Relaxed structures from a DFT study of the etch step (*O)3SiF + HF(g) + iPrOH(g) → (*O)2SiF2 + *OH + CH3(CH(CH3)(OH))(g) (HF breaking the Si-O back bond, with iPrOH as the proton's relay) on amorphous SiO2 with 4.1 OH per nm²

They can include metastable forms, forms that only their symmetry keeps from distorting, and reference structures, such as a clean host or a free molecule. Many lattices were held, and may come from another functional. Learned potentials proposed many of the starting structures, and made any amorphous part.

A slab (3 C, 2 F, 20 H, 60 O and 29 Si atoms), relaxed in r2SCAN+rVV10 with the first 34 atoms held:
114
Lattice="12.0481 0 0 -0.1842 12.0409 0 0 0 27.5" pbc="T T F"
H 6.495 8.504 6
H 1.397 2.37 6.221
H 5.891 4.253 6.189
H 11.44 11.547 6.235
O 0.269 11.591 6.618
O 0.771 2.226 6.933
O 8.161 3.645 7.092
H 10.633 4.226 7.212
Si 6.606 3.958 7.436
Si 6.571 8.685 7.449
Si 0.771 0.764 7.654
O 7.192 10.182 7.743
H 2.94 4.14 7.884
Si 9.444 3.98 8.027
O 5.941 2.668 8.148
O 7.549 7.546 8.092
O 5.076 8.57 8.086
O 2.237 0.405 8.21
O 6.488 5.182 8.481
O 9.145 0.083 8.704
O 11.695 0.874 8.784
O 9.067 5.368 8.81
O 3.884 10.753 8.875
O 9.703 2.679 8.951
Si 7.654 6.183 8.968
Si 7.948 10.878 9
Si 3.326 0.06 9.347
Si 10.2 1.178 9.301
Si 4.285 9.267 9.312
O 8.806 9.659 9.647
O 2.968 8.441 9.835
O 6.863 11.426 10.101
O 5.329 9.28 10.562
O 2.308 11.819 10.685
Si 3.009 4.297 9.333
O 2.996 5.892 9.465
O 4.475 1.165 9.665
Si 5.366 2.52 9.674
O 4.384 3.752 9.989
O 1.806 3.589 10.164
O 7.333 6.427 10.537
Si 2.848 7.022 10.583
O 6.525 2.63 10.833
O 10.329 1.071 10.903
Si 9.207 9.467 11.208
O 1.414 6.796 11.304
O 10.702 9.994 11.439
O 11.737 3.233 11.57
O 4.144 7.023 11.573
Si 1.305 3.313 11.684
O 9.009 7.965 11.727
Si 7.106 11.479 11.699
O 9.057 3.159 11.788
Si 10.459 2.326 11.929
Si 4.964 8.397 11.909
Si 7.616 2.44 12.025
Si 7.663 7.08 11.978
Si 2.022 0.293 12.139
O 7.93 0.857 12.082
O 8.207 10.378 12.105
O 1.978 1.924 12.231
O 0.332 11.818 12.355
O 6.418 8.018 12.481
O 1.67 4.576 12.657
Si 11.469 10.553 12.739
O 5.849 11.274 12.694
Si 1.154 6.127 12.771
O 3.952 9.247 12.842
O 7.926 6.047 13.174
O 0.332 9.324 13.236
O 11.683 6.194 13.338
O 2.762 11.625 13.273
O 10.721 1.75 13.41
O 7.198 2.772 13.567
O 1.959 7.158 13.756
O 10.403 11.145 13.843
Si 3.36 10.266 13.95
Si 1.165 8.464 14.343
H 7.991 10.344 14.327
Si 5.945 11.242 14.341
Si 10.317 0.601 14.457
Si 7.426 1.776 14.835
Si 8.157 6.437 14.77
O 9.672 7.053 14.821
O 7.163 10.279 14.824
O 6.227 0.711 14.883
O 8.782 0.875 14.868
Si 11.211 6.603 14.882
O 2.265 9.517 14.887
O 4.572 10.662 14.93
H 7.09 8.438 15.079
O 7.087 7.5 15.317
O 0.064 7.892 15.371
H 8.636 4.444 15.692
O 7.975 5.152 15.704
O 11.202 0.668 15.837
F 9.944 3.349 15.761
H 11.044 4.595 15.846
H 11.948 0.064 15.885
O 11.547 5.426 15.917
F 7.341 2.588 16.176
H 10.046 2.902 16.74
H 10.643 1.435 17.408
O 10.298 2.26 17.806
H 8.403 1.453 18.082
H 8.312 3.929 18.246
C 9.151 1.986 18.68
C 8.614 3.329 19.108
H 10.043 0.175 19.462
H 7.736 3.186 19.742
H 9.371 3.877 19.675
C 9.628 1.121 19.823
H 10.393 1.642 20.404
H 8.791 0.884 20.484

A slab (3 C, 2 F, 20 H, 60 O and 29 Si atoms), relaxed in r2SCAN+rVV10 with the first 34 atoms held:
114
Lattice="12.0481 0 0 -0.1842 12.0409 0 0 0 27.5" pbc="T T F"
H 6.495 8.504 6
H 1.397 2.37 6.221
H 5.891 4.253 6.189
H 11.44 11.547 6.235
O 0.269 11.591 6.618
O 0.771 2.226 6.933
O 8.161 3.645 7.092
H 10.633 4.226 7.212
Si 6.606 3.958 7.436
Si 6.571 8.685 7.449
Si 0.771 0.764 7.654
O 7.192 10.182 7.743
H 2.94 4.14 7.884
Si 9.444 3.98 8.027
O 5.941 2.668 8.148
O 7.549 7.546 8.092
O 5.076 8.57 8.086
O 2.237 0.405 8.21
O 6.488 5.182 8.481
O 9.145 0.083 8.704
O 11.695 0.874 8.784
O 9.067 5.368 8.81
O 3.884 10.753 8.875
O 9.703 2.679 8.951
Si 7.654 6.183 8.968
Si 7.948 10.878 9
Si 3.326 0.06 9.347
Si 10.2 1.178 9.301
Si 4.285 9.267 9.312
O 8.806 9.659 9.647
O 2.968 8.441 9.835
O 6.863 11.426 10.101
O 5.329 9.28 10.562
O 2.308 11.819 10.685
Si 2.998 4.293 9.338
O 2.984 5.888 9.486
O 4.471 1.164 9.663
Si 5.365 2.519 9.673
O 4.373 3.745 9.99
O 1.789 3.588 10.169
O 7.328 6.407 10.544
Si 2.849 7.027 10.595
O 6.527 2.631 10.817
O 10.339 1.07 10.897
Si 9.216 9.467 11.206
O 1.422 6.804 11.336
O 10.728 9.943 11.453
O 11.72 3.239 11.607
O 4.143 7.04 11.587
Si 1.289 3.309 11.689
O 9.009 7.957 11.698
Si 7.124 11.484 11.706
O 9.047 3.156 11.813
Si 10.441 2.316 11.933
Si 4.969 8.414 11.917
Si 7.591 2.439 12.035
Si 7.661 7.091 11.968
Si 2.017 0.287 12.136
O 7.953 0.865 12.064
O 8.239 10.393 12.097
O 1.952 1.916 12.236
O 0.34 11.775 12.352
O 6.422 8.024 12.477
O 1.677 4.566 12.668
Si 11.515 10.488 12.744
O 5.875 11.283 12.711
Si 1.188 6.121 12.8
O 3.979 9.268 12.864
O 7.935 6.104 13.214
O 0.396 9.267 13.233
O 2.757 11.64 13.278
O 10.718 1.672 13.388
O 11.728 6.186 13.404
O 7.113 2.765 13.541
O 2.022 7.129 13.785
O 10.487 11.059 13.895
Si 3.397 10.305 13.961
Si 10.326 0.517 14.426
Si 1.243 8.449 14.362
Si 5.978 11.343 14.366
Si 8.219 6.647 14.746
O 9.699 7.354 14.695
O 8.8 0.688 14.901
O 6.35 0.793 14.865
Si 7.594 1.892 14.88
Si 11.168 6.711 14.867
O 2.319 9.523 14.903
O 7.124 10.307 14.897
H 8.024 10.65 14.857
O 4.584 10.768 14.932
F 9.014 3.061 15.004
H 7.103 8.596 15.11
H 8.33 4.512 15.342
O 7.124 7.647 15.336
O 0.151 7.872 15.407
H 0.113 0.49 15.774
O 11.23 0.736 15.811
O 8.285 5.386 15.765
O 11.13 5.49 15.931
H 10.218 5.309 16.212
F 7.196 2.508 16.313
H 9.699 2.987 16.277
H 10.785 1.907 16.711
O 10.308 2.735 17.069
H 8.737 1.756 18.028
H 8.32 4.204 18.019
C 9.533 2.447 18.319
C 8.968 3.764 18.778
H 10.911 0.874 18.872
H 9.774 4.463 19.016
C 10.504 1.804 19.275
H 11.325 2.486 19.507
H 8.372 3.599 19.678
H 9.982 1.564 20.204

A slab (3 C, 2 F, 20 H, 60 O and 29 Si atoms), relaxed in r2SCAN+rVV10 with the first 34 atoms held:
114
Lattice="12.0481 0 0 -0.1842 12.0409 0 0 0 27.5" pbc="T T F"
H 6.495 8.504 6
H 1.397 2.37 6.221
H 5.891 4.253 6.189
H 11.44 11.547 6.235
O 0.269 11.591 6.618
O 0.771 2.226 6.933
O 8.161 3.645 7.092
H 10.633 4.226 7.212
Si 6.606 3.958 7.436
Si 6.571 8.685 7.449
Si 0.771 0.764 7.654
O 7.192 10.182 7.743
H 2.94 4.14 7.884
Si 9.444 3.98 8.027
O 5.941 2.668 8.148
O 7.549 7.546 8.092
O 5.076 8.57 8.086
O 2.237 0.405 8.21
O 6.488 5.182 8.481
O 9.145 0.083 8.704
O 11.695 0.874 8.784
O 9.067 5.368 8.81
O 3.884 10.753 8.875
O 9.703 2.679 8.951
Si 7.654 6.183 8.968
Si 7.948 10.878 9
Si 3.326 0.06 9.347
Si 10.2 1.178 9.301
Si 4.285 9.267 9.312
O 8.806 9.659 9.647
O 2.968 8.441 9.835
O 6.863 11.426 10.101
O 5.329 9.28 10.562
O 2.308 11.819 10.685
Si 2.994 4.293 9.336
O 2.982 5.888 9.484
O 4.473 1.165 9.662
Si 5.361 2.522 9.671
O 4.366 3.746 9.988
O 1.783 3.585 10.162
O 7.326 6.411 10.542
Si 2.848 7.027 10.593
O 6.525 2.652 10.809
O 10.34 1.086 10.898
Si 9.205 9.469 11.212
O 1.421 6.805 11.333
O 10.711 9.946 11.478
O 11.711 3.261 11.598
O 4.141 7.04 11.587
Si 1.283 3.308 11.682
O 8.997 7.96 11.712
Si 7.119 11.499 11.701
Si 10.439 2.331 11.935
O 9.037 3.164 11.852
Si 4.967 8.413 11.918
O 7.961 0.878 12.014
Si 7.573 2.445 12.037
Si 7.656 7.081 11.973
Si 2.01 0.282 12.135
O 8.221 10.394 12.109
O 1.938 1.912 12.231
O 0.336 11.763 12.328
O 6.417 8.015 12.488
O 1.682 4.561 12.66
O 5.868 11.322 12.708
Si 1.187 6.114 12.791
Si 11.523 10.484 12.759
O 3.986 9.271 12.87
O 7.928 6.073 13.201
O 0.398 9.254 13.233
O 2.746 11.629 13.276
O 10.762 1.68 13.383
O 11.723 6.177 13.382
O 7.035 2.711 13.537
O 2.017 7.114 13.786
O 10.526 11.063 13.931
Si 3.382 10.298 13.967
Si 10.302 0.529 14.393
Si 1.234 8.432 14.365
Si 5.955 11.339 14.361
H 7.955 10.385 14.456
O 8.729 0.569 14.712
O 9.69 7.292 14.71
Si 8.223 6.549 14.752
O 7.082 10.245 14.847
O 6.324 0.775 14.915
Si 7.616 1.844 14.852
Si 11.171 6.667 14.859
O 2.315 9.5 14.906
O 4.564 10.77 14.942
F 8.948 2.924 14.972
H 7.035 8.46 15.101
H 8.454 4.388 15.352
O 7.124 7.532 15.38
O 0.136 7.844 15.402
O 8.319 5.275 15.739
O 11.046 0.829 15.859
H 11.653 1.579 15.862
O 11.176 5.424 15.896
H 10.277 5.179 16.169
F 7.346 2.248 16.447
H 7.739 11.509 16.805
H 10.028 10.554 16.856
H 9.968 0.881 16.961
H 8.519 1.553 17.299
O 9.197 0.9 17.645
C 8.326 11.58 17.723
H 8.922 9.553 17.787
C 9.404 10.533 17.752
H 10.04 10.64 18.634
H 6.909 0.404 18.878
C 7.445 11.626 18.94
H 6.882 10.691 18.99
H 8.037 11.729 19.852

A slab (3 C, 2 F, 20 H, 60 O and 29 Si atoms), relaxed in r2SCAN+rVV10 with the first 34 atoms held:
114
Lattice="12.0481 0 0 -0.1842 12.0409 0 0 0 27.5" pbc="T T F"
H 6.495 8.504 6
H 1.397 2.37 6.221
H 5.891 4.253 6.189
H 11.44 11.547 6.235
O 0.269 11.591 6.618
O 0.771 2.226 6.933
O 8.161 3.645 7.092
H 10.633 4.226 7.212
Si 6.606 3.958 7.436
Si 6.571 8.685 7.449
Si 0.771 0.764 7.654
O 7.192 10.182 7.743
H 2.94 4.14 7.884
Si 9.444 3.98 8.027
O 5.941 2.668 8.148
O 7.549 7.546 8.092
O 5.076 8.57 8.086
O 2.237 0.405 8.21
O 6.488 5.182 8.481
O 9.145 0.083 8.704
O 11.695 0.874 8.784
O 9.067 5.368 8.81
O 3.884 10.753 8.875
O 9.703 2.679 8.951
Si 7.654 6.183 8.968
Si 7.948 10.878 9
Si 3.326 0.06 9.347
Si 10.2 1.178 9.301
Si 4.285 9.267 9.312
O 8.806 9.659 9.647
O 2.968 8.441 9.835
O 6.863 11.426 10.101
O 5.329 9.28 10.562
O 2.308 11.819 10.685
Si 2.985 4.29 9.343
O 2.988 5.885 9.492
O 4.475 1.157 9.655
Si 5.357 2.515 9.666
O 4.359 3.734 9.992
O 1.767 3.594 10.173
O 7.335 6.406 10.545
Si 2.85 7.028 10.598
O 6.53 2.61 10.795
O 10.328 1.074 10.897
Si 9.217 9.466 11.209
O 1.425 6.807 11.339
O 10.718 9.953 11.479
O 11.709 3.216 11.649
O 4.145 7.045 11.59
Si 1.281 3.305 11.7
O 9.008 7.96 11.71
Si 7.123 11.507 11.692
O 9.024 3.16 11.83
Si 4.977 8.413 11.921
Si 10.414 2.304 11.953
Si 7.57 2.437 12.031
Si 7.668 7.076 11.975
Si 2.02 0.286 12.141
O 7.976 0.866 12.08
O 8.212 10.383 12.104
O 1.964 1.916 12.231
O 0.336 11.787 12.35
O 6.431 8.017 12.482
O 1.674 4.567 12.668
O 5.852 11.345 12.673
Si 1.192 6.124 12.803
Si 11.529 10.493 12.766
O 4.021 9.277 12.89
O 7.941 6.082 13.215
O 0.431 9.277 13.224
O 2.769 11.63 13.269
O 10.623 1.648 13.406
O 11.73 6.195 13.397
O 6.994 2.73 13.507
O 2.028 7.129 13.789
O 10.499 11.041 13.921
H 7.875 10.173 14.04
Si 3.413 10.314 13.976
Si 6.004 11.331 14.318
Si 1.258 8.456 14.367
Si 10.468 0.504 14.507
O 9.702 7.33 14.699
O 7.165 10.235 14.7
Si 8.241 6.581 14.761
O 6.485 0.731 14.912
Si 7.58 1.991 14.888
F 8.93 2.986 14.901
Si 11.183 6.705 14.872
O 2.352 9.511 14.912
O 4.612 10.807 14.934
O 8.891 0.64 15.062
H 7.048 8.49 15.073
H 8.443 4.437 15.419
O 7.134 7.569 15.372
O 0.15 7.885 15.399
O 11.499 0.666 15.735
O 8.344 5.335 15.779
H 8.643 0.09 15.944
O 11.188 5.484 15.93
H 11.585 1.533 16.141
H 10.294 5.23 16.212
H 9.668 9.823 16.226
F 7.109 2.562 16.304
H 7.415 9.762 17.219
C 9.557 9.827 17.313
O 8.113 11.722 17.258
H 7.428 0.045 17.476
H 9.687 8.798 17.653
C 8.198 10.332 17.729
H 10.349 10.443 17.748
C 7.976 10.322 19.224
H 7.005 10.754 19.486
H 7.991 9.294 19.593
H 8.76 10.889 19.733

A slab (3 C, 2 F, 20 H, 60 O and 29 Si atoms), relaxed in r2SCAN+rVV10 with the first 34 atoms held:
114
Lattice="12.0481 0 0 -0.1842 12.0409 0 0 0 27.5" pbc="T T F"
H 6.495 8.504 6
H 1.397 2.37 6.221
H 5.891 4.253 6.189
H 11.44 11.547 6.235
O 0.269 11.591 6.618
O 0.771 2.226 6.933
O 8.161 3.645 7.092
H 10.633 4.226 7.212
Si 6.606 3.958 7.436
Si 6.571 8.685 7.449
Si 0.771 0.764 7.654
O 7.192 10.182 7.743
H 2.94 4.14 7.884
Si 9.444 3.98 8.027
O 5.941 2.668 8.148
O 7.549 7.546 8.092
O 5.076 8.57 8.086
O 2.237 0.405 8.21
O 6.488 5.182 8.481
O 9.145 0.083 8.704
O 11.695 0.874 8.784
O 9.067 5.368 8.81
O 3.884 10.753 8.875
O 9.703 2.679 8.951
Si 7.654 6.183 8.968
Si 7.948 10.878 9
Si 3.326 0.06 9.347
Si 10.2 1.178 9.301
Si 4.285 9.267 9.312
O 8.806 9.659 9.647
O 2.968 8.441 9.835
O 6.863 11.426 10.101
O 5.329 9.28 10.562
O 2.308 11.819 10.685
Si 2.955 4.268 9.352
O 2.986 5.866 9.49
Si 5.347 2.514 9.641
O 4.484 1.147 9.661
O 4.326 3.702 10.008
O 1.724 3.574 10.183
O 7.336 6.432 10.539
O 6.61 2.644 10.649
Si 2.871 7.019 10.588
O 10.267 1.048 10.906
Si 9.255 9.499 11.204
O 1.459 6.779 11.345
O 10.798 9.879 11.423
O 4.174 7.036 11.569
Si 1.285 3.249 11.725
O 9.002 8.004 11.729
Si 7.141 11.516 11.71
O 11.718 3.082 11.788
O 9.039 3.145 11.91
Si 4.983 8.415 11.918
Si 10.382 2.201 12.046
Si 7.543 2.511 11.959
Si 7.67 7.113 11.963
O 8.332 10.502 12.073
Si 2.042 0.263 12.151
O 7.801 0.94 12.169
O 2.015 1.888 12.246
O 0.36 11.752 12.313
O 6.436 8.039 12.495
O 1.714 4.517 12.665
Si 11.631 10.396 12.705
O 5.903 11.24 12.724
Si 1.25 6.075 12.796
O 4.009 9.25 12.89
O 0.583 9.195 13.116
O 6.73 3.1 13.234
O 7.943 6.079 13.169
O 2.793 11.61 13.277
O 11.782 6.136 13.372
O 10.429 1.497 13.493
O 2.094 7.05 13.803
O 10.661 10.869 13.917
Si 3.431 10.291 13.984
F 4.362 2.684 14.226
Si 1.327 8.401 14.332
Si 5.994 11.421 14.361
Si 5.902 2.484 14.458
Si 10.711 0.319 14.573
Si 8.295 6.506 14.713
O 9.765 7.189 14.707
O 6.237 0.955 14.751
Si 11.264 6.624 14.855
O 2.385 9.469 14.923
O 4.629 10.789 14.94
O 7.239 10.629 15.001
H 7.231 8.462 15.114
H 8.051 11.177 15.145
O 0.192 7.846 15.349
O 0.062 0.591 15.353
O 7.227 7.526 15.362
O 9.415 0.286 15.549
H 0.267 1.488 15.63
O 8.43 5.17 15.627
F 6.272 3.331 15.747
H 7.675 4.578 15.733
O 11.318 5.409 15.923
H 10.452 5.007 16.087
H 10.08 9.565 16.26
H 9.317 12.006 16.49
C 10.065 9.282 17.314
H 9.955 8.197 17.36
H 7.979 9.732 17.538
H 11.024 9.553 17.765
O 9.17 11.378 17.986
C 8.926 9.941 18.053
H 8.469 11.824 18.475
C 8.836 9.515 19.502
H 8.626 8.445 19.568
H 9.778 9.719 20.017
H 8.031 10.042 20.024

A slab (3 C, 2 F, 20 H, 60 O and 29 Si atoms), relaxed in r2SCAN+rVV10 with the first 34 atoms held:
114
Lattice="12.0481 0 0 -0.1842 12.0409 0 0 0 27.5" pbc="T T F"
H 6.495 8.504 6
H 1.397 2.37 6.221
H 5.891 4.253 6.189
H 11.44 11.547 6.235
O 0.269 11.591 6.618
O 0.771 2.226 6.933
O 8.161 3.645 7.092
H 10.633 4.226 7.212
Si 6.606 3.958 7.436
Si 6.571 8.685 7.449
Si 0.771 0.764 7.654
O 7.192 10.182 7.743
H 2.94 4.14 7.884
Si 9.444 3.98 8.027
O 5.941 2.668 8.148
O 7.549 7.546 8.092
O 5.076 8.57 8.086
O 2.237 0.405 8.21
O 6.488 5.182 8.481
O 9.145 0.083 8.704
O 11.695 0.874 8.784
O 9.067 5.368 8.81
O 3.884 10.753 8.875
O 9.703 2.679 8.951
Si 7.654 6.183 8.968
Si 7.948 10.878 9
Si 3.326 0.06 9.347
Si 10.2 1.178 9.301
Si 4.285 9.267 9.312
O 8.806 9.659 9.647
O 2.968 8.441 9.835
O 6.863 11.426 10.101
O 5.329 9.28 10.562
O 2.308 11.819 10.685
Si 3.028 4.295 9.329
O 3.004 5.889 9.47
O 4.464 1.169 9.663
Si 5.368 2.515 9.666
O 4.401 3.758 9.989
O 1.836 3.558 10.153
O 7.294 6.464 10.51
Si 2.847 7.022 10.581
O 6.535 2.604 10.798
O 10.347 1.101 10.901
Si 9.175 9.47 11.224
O 1.408 6.777 11.29
O 11.735 3.287 11.507
O 10.646 10.025 11.519
O 4.13 7.035 11.586
Si 1.298 3.321 11.66
O 8.998 7.956 11.733
Si 7.096 11.499 11.707
O 9.037 3.183 11.756
Si 10.454 2.383 11.899
Si 4.979 8.394 11.921
Si 7.611 2.435 12
Si 7.664 7.054 11.961
Si 1.99 0.276 12.131
O 7.973 0.86 12.061
O 8.137 10.341 12.111
O 1.95 1.925 12.271
O 0.301 11.826 12.344
O 6.41 7.946 12.526
O 1.702 4.567 12.646
O 5.841 11.359 12.719
Si 1.174 6.121 12.767
Si 11.393 10.623 12.82
O 4.004 9.263 12.874
O 7.972 5.885 13.005
O 2.729 11.615 13.267
O 10.767 1.866 13.383
O 11.714 6.12 13.359
O 0.235 9.385 13.353
O 7.084 2.776 13.495
O 1.939 7.204 13.721
O 10.351 11.293 13.889
Si 3.367 10.276 13.964
H 2.078 2.185 14.332
Si 1.131 8.481 14.363
H 7.945 10.273 14.364
Si 5.957 11.31 14.374
Si 10.351 0.777 14.502
Si 8.464 5.753 14.552
O 9.089 4.269 14.745
Si 7.413 1.904 14.842
O 9.644 6.867 14.807
O 6.262 0.771 14.938
O 8.81 1.085 14.885
Si 11.218 6.529 14.888
O 2.277 9.499 14.886
O 7.123 10.311 14.866
O 4.548 10.76 14.94
H 3.683 1.116 15.169
O 1.942 2.239 15.292
H 9.841 4.243 15.362
O 0.061 7.815 15.385
H 1.902 3.675 15.614
O 7.229 5.992 15.565
H 6.83 6.865 15.605
H 0.107 1.379 15.682
O 11.286 0.965 15.799
F 1.84 4.637 15.834
O 11.374 5.288 15.913
C 3.076 1.546 15.967
F 7.23 2.797 16.116
H 4.29 3.338 16.092
H 0.246 4.983 16.06
H 1.704 11.799 16.247
C 3.892 2.555 16.741
C 2.49 0.457 16.833
H 4.739 2.048 17.207
H 3.109 11.934 17.31
H 3.293 3.024 17.527
H 1.858 0.888 17.615

A slab (3 C, 2 F, 20 H, 60 O and 29 Si atoms), relaxed in r2SCAN+rVV10 with the first 34 atoms held:
114
Lattice="12.0481 0 0 -0.1842 12.0409 0 0 0 27.5" pbc="T T F"
H 6.495 8.504 6
H 1.397 2.37 6.221
H 5.891 4.253 6.189
H 11.44 11.547 6.235
O 0.269 11.591 6.618
O 0.771 2.226 6.933
O 8.161 3.645 7.092
H 10.633 4.226 7.212
Si 6.606 3.958 7.436
Si 6.571 8.685 7.449
Si 0.771 0.764 7.654
O 7.192 10.182 7.743
H 2.94 4.14 7.884
Si 9.444 3.98 8.027
O 5.941 2.668 8.148
O 7.549 7.546 8.092
O 5.076 8.57 8.086
O 2.237 0.405 8.21
O 6.488 5.182 8.481
O 9.145 0.083 8.704
O 11.695 0.874 8.784
O 9.067 5.368 8.81
O 3.884 10.753 8.875
O 9.703 2.679 8.951
Si 7.654 6.183 8.968
Si 7.948 10.878 9
Si 3.326 0.06 9.347
Si 10.2 1.178 9.301
Si 4.285 9.267 9.312
O 8.806 9.659 9.647
O 2.968 8.441 9.835
O 6.863 11.426 10.101
O 5.329 9.28 10.562
O 2.308 11.819 10.685
Si 3.02 4.299 9.329
O 3.03 5.895 9.457
O 4.472 1.161 9.657
Si 5.36 2.512 9.66
O 4.386 3.746 9.992
O 1.809 3.604 10.153
O 7.307 6.461 10.517
Si 2.858 7.021 10.571
O 6.539 2.604 10.779
O 10.344 1.097 10.902
Si 9.171 9.471 11.226
O 1.407 6.791 11.264
O 11.727 3.289 11.527
O 10.634 10.039 11.519
O 4.132 7.033 11.587
O 9.038 3.175 11.749
Si 1.293 3.319 11.666
O 9.001 7.961 11.749
Si 7.085 11.505 11.703
Si 10.456 2.371 11.912
Si 4.98 8.392 11.923
Si 7.61 2.437 11.979
Si 7.67 7.05 11.97
Si 1.994 0.289 12.134
O 7.967 0.86 12.061
O 8.109 10.328 12.116
O 1.953 1.926 12.213
O 0.309 11.818 12.35
O 6.415 7.945 12.526
O 1.684 4.583 12.645
Si 1.157 6.131 12.728
O 5.821 11.381 12.708
Si 11.388 10.631 12.823
O 4.011 9.257 12.883
O 7.992 5.885 13.018
O 11.687 6.152 13.311
O 2.739 11.61 13.256
O 10.755 1.843 13.393
O 0.204 9.37 13.358
O 7.057 2.789 13.465
O 1.917 7.19 13.716
O 10.335 11.287 13.884
Si 3.359 10.28 13.961
H 7.745 10.12 14.075
Si 1.12 8.481 14.356
Si 5.915 11.36 14.357
Si 10.324 0.764 14.512
Si 8.525 5.615 14.527
O 9.231 4.147 14.575
Si 7.387 1.916 14.806
O 7.178 10.427 14.799
O 8.766 1.089 14.862
Si 11.248 6.501 14.863
O 9.658 6.749 14.883
O 2.269 9.49 14.877
O 4.545 10.754 14.942
O 6.222 0.804 14.956
H 10.008 4.079 15.151
O 0.063 7.79 15.388
O 7.296 5.755 15.565
O 11.255 0.975 15.794
O 11.503 5.213 15.832
H 7.019 4.936 15.99
F 7.215 2.872 16.053
H 0.345 4.948 16.076
H 8.122 10.386 16.327
H 6.729 8.423 16.632
H 10.888 0.711 16.666
O 8.549 10.302 17.202
H 8.021 7.706 17.602
C 7.158 8.376 17.635
H 9.266 11.442 17.651
F 9.987 0.193 17.953
C 7.572 9.745 18.126
H 6.704 10.42 18.14
H 6.407 7.945 18.303
H 9.102 9.073 19.474
C 8.222 9.721 19.49
H 8.533 10.721 19.798
H 7.519 9.334 20.23

A slab (3 C, 2 F, 20 H, 60 O and 29 Si atoms), relaxed in r2SCAN+rVV10 with the first 34 atoms held:
114
Lattice="12.0481 0 0 -0.1842 12.0409 0 0 0 27.5" pbc="T T F"
H 6.495 8.504 6
H 1.397 2.37 6.221
H 5.891 4.253 6.189
H 11.44 11.547 6.235
O 0.269 11.591 6.618
O 0.771 2.226 6.933
O 8.161 3.645 7.092
H 10.633 4.226 7.212
Si 6.606 3.958 7.436
Si 6.571 8.685 7.449
Si 0.771 0.764 7.654
O 7.192 10.182 7.743
H 2.94 4.14 7.884
Si 9.444 3.98 8.027
O 5.941 2.668 8.148
O 7.549 7.546 8.092
O 5.076 8.57 8.086
O 2.237 0.405 8.21
O 6.488 5.182 8.481
O 9.145 0.083 8.704
O 11.695 0.874 8.784
O 9.067 5.368 8.81
O 3.884 10.753 8.875
O 9.703 2.679 8.951
Si 7.654 6.183 8.968
Si 7.948 10.878 9
Si 3.326 0.06 9.347
Si 10.2 1.178 9.301
Si 4.285 9.267 9.312
O 8.806 9.659 9.647
O 2.968 8.441 9.835
O 6.863 11.426 10.101
O 5.329 9.28 10.562
O 2.308 11.819 10.685
Si 3.017 4.293 9.328
O 3.025 5.89 9.455
O 4.47 1.162 9.659
Si 5.361 2.514 9.663
O 4.385 3.746 9.992
O 1.809 3.585 10.147
O 7.308 6.457 10.518
Si 2.857 7.019 10.566
O 6.53 2.61 10.79
O 10.347 1.106 10.902
Si 9.178 9.477 11.224
O 1.405 6.791 11.254
O 11.731 3.296 11.537
O 10.65 10.031 11.516
O 4.131 7.032 11.584
O 9.029 3.193 11.743
Si 1.299 3.319 11.666
O 9.003 7.965 11.739
Si 7.093 11.501 11.705
Si 10.445 2.389 11.9
Si 4.98 8.392 11.919
Si 7.605 2.444 11.99
Si 7.673 7.057 11.967
Si 1.989 0.287 12.133
O 7.958 0.866 12.065
O 8.138 10.348 12.11
O 1.952 1.922 12.221
O 0.308 11.811 12.375
O 6.409 7.939 12.528
O 1.72 4.584 12.624
Si 1.178 6.126 12.72
O 5.832 11.347 12.709
Si 11.382 10.619 12.833
O 4.005 9.257 12.877
O 8 5.908 13.031
O 11.714 6.119 13.308
O 2.739 11.626 13.269
O 10.707 1.865 13.388
O 0.187 9.363 13.39
O 7.078 2.798 13.482
O 1.935 7.199 13.695
O 10.311 11.278 13.884
Si 3.356 10.276 13.955
Si 1.122 8.463 14.364
H 7.948 10.332 14.403
Si 5.936 11.321 14.361
Si 10.31 0.76 14.493
Si 8.479 5.738 14.577
Si 7.381 1.912 14.823
O 9.06 4.234 14.774
O 6.204 0.798 14.897
O 8.762 1.067 14.881
Si 11.277 6.452 14.865
O 9.701 6.791 14.881
O 2.266 9.491 14.875
O 7.11 10.346 14.879
O 4.533 10.763 14.94
H 3.595 1.572 15.332
F 0.994 2.982 15.3
H 9.847 4.209 15.344
O 0.095 7.742 15.398
H 1.975 2.692 15.466
H 6.786 6.847 15.528
H 0.159 4.496 15.613
O 7.243 6.004 15.582
H 11.899 1.67 15.712
O 11.284 0.917 15.766
O 11.512 5.151 15.806
O 3.204 2.288 15.853
F 7.185 2.787 16.111
H 4.53 0.252 17.048
C 3.125 1.881 17.267
H 2.256 1.215 17.357
H 5.259 1.8 17.528
C 4.389 1.152 17.651
H 2 3.671 17.72
H 3.758 3.817 17.947
C 2.899 3.15 18.054
H 4.324 0.844 18.697
H 2.775 2.905 19.111
